Relaxed structures: amorphous Al53Y47 oxynitride with 35% N

A learned potential made each cell by melting and quenching, and DFT then relaxed it at 0 K.

A cell of the glass, with its volume free (Al23N19O36Y20), relaxed in r2SCAN+rVV10:
98
Lattice="10.9588 0 0 0 10.9588 0 0 0 10.9588" pbc="T T T"
O 8.253 1.998 0.131
Y 7.191 3.839 0.08
Al 1.517 5.006 0.239
O 2.923 6.067 0.227
O 2.735 3.444 0.346
Al 5.828 6.972 0.26
O 7.432 7.634 0.58
O 2.725 10.82 0.723
Y 3.975 1.651 0.933
Y 9.573 6.054 1.056
O 5.538 3.269 1.364
Y 8.644 0.546 1.653
Y 3.992 4.824 1.78
N 0.569 5.386 1.761
O 9.509 8.452 1.834
O 5.393 6.598 1.972
O 8.365 4.592 2.154
Al 7.763 8.293 2.182
O 1.035 9.008 2.193
Al 2.482 10.052 2.267
O 7.029 9.904 2.47
N 4.945 1.073 2.872
Al 6.069 2.544 2.937
O 2.95 2.949 2.899
N 3.963 9.102 2.915
Al 10.474 9.3 3.028
N 7.774 1.982 3.09
O 3.05 6.207 3.221
Al 5.375 10.289 3.168
Al 4.411 7.358 3.31
Al 8.886 3.387 3.391
O 9.916 10.891 3.388
Y 1.238 4.171 3.523
O 7.848 7.329 3.621
O 10.572 2.749 3.658
N 2.246 0.137 3.886
Al 3.448 1.565 3.904
Y 1.253 7.167 3.931
O 5.518 3.92 3.967
O 10.385 8.356 4.487
Al 3.388 9.751 4.631
Y 7.789 0.358 4.733
Y 6.805 5.609 4.703
Y 0.295 1.06 4.882
O 8.56 4.121 5.012
Al 8.741 7.99 5.029
N 5.081 7.171 5.05
N 5.149 10.293 5.105
N 0.387 5.51 5.199
O 2.296 8.562 5.29
Al 4.591 3.71 5.511
O 3.102 4.711 5.457
N 3.874 2.055 5.619
N 7.965 9.39 5.794
Al 9.691 5.212 5.898
O 6.675 1.709 6.003
O 9.403 0.992 6.088
Al 4.06 6.075 6.144
O 8.558 6.606 6.118
Al 5.146 0.855 6.161
Y 5.9 8.706 6.563
N 5.531 4.914 6.684
O 1.361 2.13 6.785
Y 1.485 4.642 7.097
Y 8.312 2.62 7.167
Al 3.214 1.983 7.416
O 2.76 6.5 7.384
Y 1.832 8.62 7.378
Y 9.059 10.104 7.537
N 9.683 4.602 7.597
O 0.441 10.456 7.582
N 4.543 0.707 7.891
O 3.973 8.828 7.871
Al 0.597 1.207 8.158
N 3.54 3.607 8.317
O 7.515 8.413 8.401
Al 5.269 4.341 8.459
N 7.596 0.458 8.598
Y 8.491 6.39 8.657
N 10.079 2.05 8.828
Al 5.972 1.259 8.914
O 6.444 3.014 8.918
O 2.11 1.406 9.147
Al 10.234 3.886 9.195
Y 3.637 6.974 9.419
N 0.985 4.402 9.53
Al 2.348 3.168 9.612
O 1.932 8.669 9.601
Y 3.627 10.277 9.611
Al 8.928 1.039 9.79
N 5.746 5.616 9.906
O 9.992 7.305 9.973
Y 7.072 9.587 10.126
O 9.02 4.767 10.241
O 5.406 0.518 10.482
O 5.038 8.425 10.48
N 9.32 10.398 10.63
Y 0.055 8.944 10.849

A cell of the glass, with its volume free (Al23N20O36Y21), relaxed in r2SCAN+rVV10:
100
Lattice="10.996 0 0 0 10.996 0 0 0 10.996" pbc="T T T"
Al 7.679 6.306 0.02
Al 10.685 2.09 0.231
O 0.381 3.767 0.172
O 6.265 9.009 0.309
Y 7.626 3.577 0.377
O 0.642 6.583 0.508
O 2.965 4.93 0.569
O 5.529 2.985 0.658
N 9.05 5.341 0.742
O 9.113 2.036 0.899
O 3.558 7.669 0.91
Al 5.626 10.633 0.916
O 0.909 1.04 1.01
Y 8.471 9.64 0.967
N 6.218 6.144 1.157
Al 5.352 7.763 1.175
O 1.511 9.484 1.655
Y 3.257 1.283 1.871
N 4.233 10.252 2.133
N 7.076 10.936 2.097
Y 4.903 4.289 2.301
Y 1.516 5.957 2.448
Al 3.004 8.874 2.35
Al 9.117 5.292 2.558
O 9.822 9.478 2.642
N 7.743 3.957 2.735
Y 8.19 1.762 2.916
Al 6.695 6.461 2.934
O 5.487 7.844 2.979
Y 0.451 10.885 3.114
O 4.71 2.271 3.174
N 8.398 6.936 3.247
O 1.883 1.66 3.548
O 3.043 4.816 3.462
N 10.718 5.032 3.502
N 2.392 7.678 3.674
Y 6.096 9.758 3.8
Al 9.259 8.378 3.918
O 10.032 1.503 4.142
N 5.917 5.434 4.285
Y 0.588 3.161 4.517
Al 7.307 4.151 4.546
Al 5.413 1.881 4.705
Y 3.884 6.326 4.792
Al 1.331 8.366 5.037
O 5.001 0.133 5.072
N 7.147 2.308 5.086
Al 10.123 5.777 5.125
N 8.182 9.345 5.113
N 1.259 10.205 5.121
N 10.487 7.664 5.333
Y 2.781 0.843 5.478
O 8.466 5.154 5.527
Y 8.807 0.597 5.878
Y 7.125 6.945 5.897
O 4.459 2.508 6.019
O 5.219 8.452 5.981
O 0.092 4.821 6.311
O 1.415 2.412 6.492
Al 9.422 8.857 6.462
O 2.075 8.004 6.684
Al 5.03 10.158 6.688
O 3.122 5.551 6.755
O 6.589 10.874 7.304
Y 6.568 2.109 7.445
O 5.921 5.985 7.363
N 9.974 10.365 7.352
N 3.455 10.904 7.42
Y 3.281 3.507 7.479
Y 1.227 9.928 7.518
O 8.465 7.833 7.623
N 8.819 1.986 7.783
Y 1.132 6.275 7.76
Y 4.167 7.331 7.819
Y 10.721 3.244 7.94
O 4.961 9.14 8.67
Al 9.591 0.555 8.759
N 5.216 3.328 8.777
O 1.696 4.31 8.894
Al 5.878 5.046 8.87
O 0.04 8.199 8.859
Al 9.497 7.324 8.981
Y 7.068 9.512 9.042
O 10.244 5.678 9.092
Al 3.993 10.574 9.155
O 2.486 7.152 9.412
N 0.077 1.433 9.495
O 7.386 5.114 9.714
O 4.824 6.197 9.67
O 2.276 10.317 9.797
O 8.663 10.654 10.015
Al 4.771 2.254 10.236
N 5.205 0.439 10.274
Al 1.634 0.896 10.306
O 8.408 7.791 10.312
Al 2.077 3.775 10.541
N 2.929 2.17 10.563
Al 3.443 6.354 10.665
Y 1.284 8.487 10.725
Al 10.57 5.361 10.846

A cell of the glass, with its volume free (Al23N19O36Y20), relaxed in r2SCAN+rVV10:
98
Lattice="10.7772 0 0 0 10.7772 0 0 0 10.7772" pbc="T T T"
O 8.63 0.655 0.319
O 0.133 6.198 0.377
Y 7.663 2.741 0.475
O 1.64 8.328 0.62
Al 1.911 10.038 0.689
N 6.239 9.63 0.767
O 3.339 0.336 0.94
O 6.088 3.89 1.412
O 0.193 1.718 1.546
O 5.853 7.233 1.521
Al 4.862 10.497 1.594
Al 1.165 6.951 1.67
O 8.745 8.677 1.704
O 8.576 5.631 1.793
N 2.854 6.262 1.91
Y 10.153 3.883 2.063
Y 9.715 10.722 2.228
O 3.544 3.205 2.265
Al 6.983 8.707 2.287
Al 5.213 2.767 2.444
Al 4.261 7.355 2.442
O 1.341 10.228 2.428
O 8.576 2.249 2.541
Al 9.091 7.177 2.622
O 5.455 1.027 2.687
Y 1.952 1.773 2.747
Y 6.642 5.44 2.884
N 4.275 9.197 2.862
N 0.044 6.979 3.194
N 0.971 3.799 3.631
Al 2.666 9.727 3.578
Y 2.96 4.897 3.697
O 4.823 6.318 3.841
N 7.591 7.459 3.773
O 7.048 10.11 3.829
O 6.087 3.402 3.91
O 3.247 0.479 4.271
Y 7.61 1.627 4.329
Al 5.13 10.631 4.322
Al 0.161 8.323 4.45
N 9.735 9.686 4.402
O 0.444 1.267 4.603
O 1.882 8.769 4.778
Al 8.104 8.912 4.891
Al 0.112 2.92 5.041
O 9.233 3.592 5.072
O 5.63 1.322 5.431
Y 0.15 5.483 5.384
O 3.699 3.391 5.452
Al 5.436 3.233 5.576
O 2.301 6.163 5.566
Y 5.799 7.25 5.626
Al 10.356 0.096 5.658
O 5.149 9.42 5.687
O 8.779 0.817 6.114
Y 2.444 1.6 6.106
N 0.025 7.552 6.138
Al 1.871 7.781 6.3
N 6.182 4.678 6.496
N 1.045 3.519 6.56
N 7.811 8.112 6.65
O 0.787 0.062 6.91
Y 8.219 3.858 7.086
Y 3.165 4.816 7.156
Al 9.391 7.221 7.205
O 4.471 6.787 7.308
Y 5.428 10.693 7.486
O 6.795 2.039 7.621
Al 8.287 1.005 7.811
N 9.485 5.489 7.829
N 3.367 0.749 7.89
N 2.325 8.562 7.896
Al 1.928 10.345 8.184
O 9.441 2.194 8.396
Al 7.834 8.621 8.485
Y 0.377 4.131 8.642
Y 5.853 5.633 8.632
Al 3.854 7.86 8.564
N 7.56 10.371 8.67
N 1.914 5.736 8.818
O 9.494 7.986 8.867
Al 5.954 2.844 8.994
N 4.398 3.855 9.042
O 5.06 9.065 9.037
O 7.247 4.116 9.399
Y 0.843 7.671 9.439
O 7.095 7.349 9.629
Y 3.423 1.71 9.882
N 1.278 10.638 9.883
O 4.397 6.874 10.017
Y 10.611 1.514 10.174
O 1.673 3.033 10.167
Y 8.887 5.879 10.228
N 5.907 1.528 10.267
Al 7.058 0.049 10.386
Y 3.037 5.022 10.598
Al 5.699 8.092 10.563
O 9.635 3.738 10.689

A cell of the glass, with its volume free (Al23N20O36Y21), relaxed in r2SCAN+rVV10:
100
Lattice="10.9558 0 0 0 10.9558 0 0 0 10.9558" pbc="T T T"
N 6.584 0.872 0.115
Al 8.351 1.194 0.104
Y 7.318 9.497 0.108
O 5.071 3.307 0.166
Al 2.174 7.685 0.341
O 3.674 0.719 0.503
O 8.477 7.568 0.513
O 2.19 5.886 0.59
Y 0.136 2.101 0.798
Y 7.169 4.115 0.946
Y 10.826 9.569 1.026
O 5.562 5.639 1.169
N 2.276 8.966 1.679
O 5.882 9.55 1.697
Al 2.667 10.799 1.743
N 8.851 1.746 1.82
Y 0.137 5.346 1.765
Y 4.05 4.242 2.043
Y 4.814 7.719 1.978
O 8.781 9.714 2.087
Y 5.725 0.674 2.21
O 1.029 0.423 2.305
O 8.821 4.897 2.296
N 0.187 3.299 2.702
Y 8.519 7.482 2.674
Al 9.352 3.213 2.937
Al 8.715 0.262 2.996
O 5.794 2.994 2.962
O 10.674 7.801 3.007
O 3.65 0.444 3.215
N 4.116 6.006 3.437
O 6.53 7.39 3.463
Y 1.907 7.791 3.57
O 1.357 5.532 3.712
O 7.158 0.183 3.889
O 2.947 3.571 4.016
O 4.08 8.703 4.017
Al 0.751 0.371 4.086
Al 1.088 3.554 4.217
O 9.939 0.114 4.297
Al 6.83 3.263 4.385
Al 5.574 6.318 4.493
Al 3.337 10.195 4.512
N 8.623 2.939 4.551
Al 2.92 5.294 4.558
N 1.567 9.768 4.749
O 1.317 1.768 5.004
O 6.526 4.896 5.099
Y 6.133 9.169 5.118
Y 4.075 1.947 5.191
Y 10.381 8.938 5.297
N 8.259 8.353 5.567
Y 8.064 0.915 5.888
N 6.192 2.326 5.881
Al 9.546 3.46 6.048
N 0.372 4.036 5.981
N 4.202 10.694 6.023
N 5.535 7.187 6.146
N 2.79 6.049 6.18
O 0.464 7.365 6.368
Y 7.674 6.529 6.641
Al 1.281 2.489 6.677
O 2.987 2.975 6.747
Al 6.54 3.84 6.82
Al 1.047 5.672 6.774
Y 2.902 8.552 6.868
Al 4.405 6.03 7.048
O 9.612 2.009 7.088
O 8.314 4.358 7.063
N 6.904 10.406 7.211
O 9.846 9.914 7.303
Al 8.229 9.161 7.37
Al 5.203 0.07 7.61
N 5.23 4.547 7.818
O 1.226 1.488 8.102
Al 3.92 3.216 8.216
O 1.623 9.333 8.338
O 3.972 7.015 8.443
N 8.536 7.658 8.437
N 0.55 5.661 8.555
Y 10.874 7.85 8.588
O 4.369 9.746 8.633
Y 10.294 0.593 8.711
N 4.509 1.514 8.7
Y 9.591 4.229 9.183
Y 2.569 0.161 9.277
Al 4.696 8.259 9.41
O 3.048 4.187 9.451
O 9.309 2.203 10.002
Al 1.529 4.952 9.964
N 7.635 5.062 10.008
Y 4.975 5.408 9.971
Al 7.844 6.864 9.951
O 6.255 7.748 9.989
Al 5.036 1.635 10.454
O 9.146 10.596 10.513
O 0.811 0.24 10.596
O 0.529 7.927 10.715
O 3.852 7.807 10.841
N 0.198 4.101 10.877

A cell of the glass, with its volume free (Al23N19O36Y20), relaxed in r2SCAN+rVV10:
98
Lattice="10.8959 0 0 0 10.8959 0 0 0 10.8959" pbc="T T T"
O 9.81 2.802 0.044
Al 4.621 5.928 0.045
O 2.208 9.99 0.114
O 5.645 10.486 0.208
O 0.711 7.405 0.34
O 7.415 8.292 0.27
Al 7.302 6.462 0.396
O 3.038 5.626 0.551
N 6.644 2.151 0.678
Y 4.943 8.703 1.27
Y 7.739 0.208 1.391
Y 3.046 0.878 1.371
N 0.78 4.501 1.364
Al 1.63 6.167 1.376
N 5.728 6.44 1.384
Al 10.798 2.821 1.591
N 8.684 6.068 1.571
O 9.721 9.328 1.821
N 0.961 1.377 1.947
Y 1.233 9.164 1.917
O 3.635 9.953 2.423
Al 6.226 2.6 2.454
Y 8.232 8.072 2.716
O 6.569 9.523 2.657
N 4.547 1.917 2.927
Al 8.587 4.779 2.914
Al 5.74 5.624 2.946
N 1.99 7.093 2.941
N 9.724 3.339 3.001
N 6.811 4.221 3.226
O 7.394 1.394 3.27
Al 0.728 0.978 3.721
O 2.888 4.32 3.716
Y 0.695 4.605 3.826
Y 5.238 10.845 3.889
Al 3.183 6.046 4.043
O 0.939 10.042 3.973
Al 8.826 2.174 4.126
Al 3.509 2.732 4.248
O 9.504 5.624 4.43
N 4.959 6.266 4.425
N 10.057 0.984 4.699
O 7.766 7.65 4.811
N 2.062 1.719 4.864
Y 1.722 8.359 5.194
N 3.692 9.699 5.289
O 2.063 6.226 5.426
Al 10.444 10.338 5.546
N 8.214 3.124 5.65
Y 6.244 4.299 5.607
Al 9.244 7.072 5.564
Al 2.56 0.194 5.709
O 4.552 2.982 5.685
Y 5.89 7.686 5.943
N 10.357 8.459 5.896
Al 9.426 4.429 5.95
O 6.096 0.06 6.052
O 0.236 4.04 6.071
O 1.103 10.555 6.569
Al 4.656 10.221 6.767
Y 7.777 1.283 6.948
O 9.233 5.891 6.935
Y 0.645 2.052 7.002
O 6.689 6.074 7.116
O 9.4 10.725 7.054
Y 1.971 5.224 7.346
O 3.415 0.444 7.394
Al 9.669 9.065 7.574
Y 4.298 2.404 7.831
O 6.198 3.605 7.833
O 4.176 5.975 7.797
N 4.991 8.82 7.797
N 2.303 3.228 8.073
N 8.121 8.393 8.204
Al 8.273 6.559 8.338
O 2.174 7.789 8.412
O 8.987 2.31 8.51
Al 5.753 5.249 8.465
Al 3.917 7.572 8.525
O 6.192 1.065 8.865
O 0.026 8.982 8.897
Y 1.853 10.282 8.909
O 0.549 1.096 9.109
Y 6.532 9.451 9.232
O 1.099 5.454 9.361
O 9.819 6.767 9.429
Al 0.741 7.243 9.393
N 7.35 5.553 9.665
Al 9.872 1.413 9.765
Y 7.395 3.222 9.75
O 4.792 4.521 9.884
O 4.62 7.541 10.148
O 3.802 1.815 10.349
Y 2.467 3.796 10.277
O 8.906 0.04 10.381
Al 5.47 1.232 10.505
Y 9.508 8.754 10.586
Y 10.073 5.129 10.829

A cell of the glass, with its volume free (Al23N19O36Y20), relaxed in r2SCAN+rVV10:
98
Lattice="10.9063 0 0 0 10.9063 0 0 0 10.9063" pbc="T T T"
Y 4.442 9.676 0.147
N 2.22 0.219 0.795
O 9.322 3.497 0.754
Y 7.819 9.383 0.826
Y 10.697 0.866 0.908
N 1.836 8.059 0.921
Al 0.166 3.793 1.048
Y 2.919 5.794 1.005
O 9.532 7.929 0.985
Al 6.937 1.234 1.3
O 6.034 10.634 1.308
O 5.179 5.486 1.38
N 0.565 5.486 1.545
Al 0.249 7.344 1.476
O 3.366 3.494 1.591
N 8.645 0.554 1.86
N 6.568 2.868 1.998
Al 5.048 3.82 2.194
N 4.067 9.302 2.318
O 0.368 2.614 2.36
O 6.872 8.262 2.525
Al 2.944 10.819 2.453
Al 2.492 8.353 2.715
Y 8.572 3.291 2.798
O 3.126 6.723 3.066
Al 5.714 9.598 3.088
Y 5.266 6.732 3.293
N 0.235 7.538 3.345
Al 0.119 5.675 3.424
Y 8.835 7.747 3.371
O 3.49 1.129 3.608
Al 8.437 0.255 3.723
Y 2.286 3.197 3.666
O 9.093 5.438 3.672
N 1.817 9.965 3.659
O 4.557 4.172 3.906
O 6.677 10.848 3.887
Al 0.321 9.176 4.247
N 9.471 9.735 4.297
O 8.639 1.898 4.475
O 5.358 8.624 4.711
N 0.94 4.82 4.755
Al 2.478 0.337 4.912
O 6.502 5.9 5.004
Al 8.258 5.695 5.337
N 1.637 1.914 5.447
O 8.799 7.356 5.651
Y 5.564 3.882 5.858
O 0.699 8.76 5.903
Y 5.753 10.726 5.906
Al 9.098 9.106 6.037
Al 8.223 2.358 6.152
Y 0.117 3.325 6.198
Y 1.446 6.69 6.174
N 8.44 4.234 6.362
O 7.692 10.039 6.449
N 3.258 0.021 6.635
Y 5.45 7.409 6.627
N 6.561 1.877 6.754
O 9.564 1.617 7.024
Al 2.616 1.741 7.001
O 3.312 7.38 7.041
O 3.873 2.951 7.274
O 5.008 5.25 7.5
O 1.864 4.731 7.562
O 9.815 9.523 7.632
Y 1.053 9.919 7.725
N 5.484 9.45 7.912
Y 8.383 0.249 8.232
Al 3.53 4.54 8.213
Al 8.682 4.634 8.215
O 1.402 1.459 8.302
O 10.32 3.77 8.305
Al 3.965 10.347 8.266
O 6.843 6.991 8.351
N 0.875 7.444 8.416
Al 2.682 7.579 8.716
Y 5.724 2.341 8.811
Al 6.538 8.556 9.047
Al 0.122 2.366 9.104
O 9.439 5.999 9.056
N 7.392 3.959 9.329
Y 0.639 5.342 9.281
Y 9.809 8.085 9.334
N 2.799 9.333 9.3
O 4.312 0.741 9.501
O 3.21 6.112 9.621
O 7.982 9.406 9.597
O 4.301 3.799 9.717
O 9.646 1.574 9.856
Y 5.889 5.616 9.852
O 0.031 9.98 10.216
O 7.131 1.442 10.397
Al 8.332 2.792 10.375
N 1.029 3.222 10.464
O 5.907 8.085 10.641
Y 2.963 2.177 10.731
Al 1.64 9.574 10.777
